Relaxed surfaces of HgMg3Te4 (I-42m)

Miller indices refer to the conventional cell with roughly a = 6.5 Å, c = 12.9 Å. A slab's termination, or an adsorbate's site, needn't be the most stable one. Unless it was free, the lattice is the bulk crystal's, which may come from another functional.

A (001) slab (2 Hg, 6 Mg and 8 Te atoms), relaxed in r2SCAN+rVV10 with the first 6 atoms held:
16
Lattice="6.4612 0 0 0 6.4612 0 0 0 27.2431" pbc="T T F"
Te 4.87 1.591 11.983
Te 1.591 4.87 11.983
Mg 0 0 13.622
Hg 3.231 3.231 13.622
Te 1.591 1.591 15.26
Te 4.87 4.87 15.26
Hg 0 0 8.614
Te 1.858 1.858 8.731
Te 4.603 4.603 8.731
Mg 3.231 0 10.374
Mg 0 3.231 10.374
Mg 3.231 0 16.937
Mg 0 3.231 16.937
Mg 3.231 3.231 17.431
Te 4.96 1.501 18.44
Te 1.501 4.96 18.44

A (001) slab (2 Hg, 6 Mg and 8 Te atoms), relaxed in r2SCAN+rVV10 with the first 8 atoms held:
16
Lattice="6.4612 0 0 0 6.4612 0 0 0 25.605" pbc="T T F"
Te 4.87 1.591 10.345
Te 1.591 4.87 10.345
Mg 0 0 11.983
Hg 3.231 3.231 11.983
Te 1.591 1.591 13.622
Te 4.87 4.87 13.622
Mg 3.231 0 15.214
Mg 0 3.231 15.214
Te 2.236 2.236 7.152
Te 4.225 4.225 7.152
Mg 3.231 0 8.718
Mg 0 3.231 8.718
Mg 3.231 3.231 15.853
Te 4.985 1.477 16.743
Te 1.477 4.985 16.743
Hg 0 0 19.931
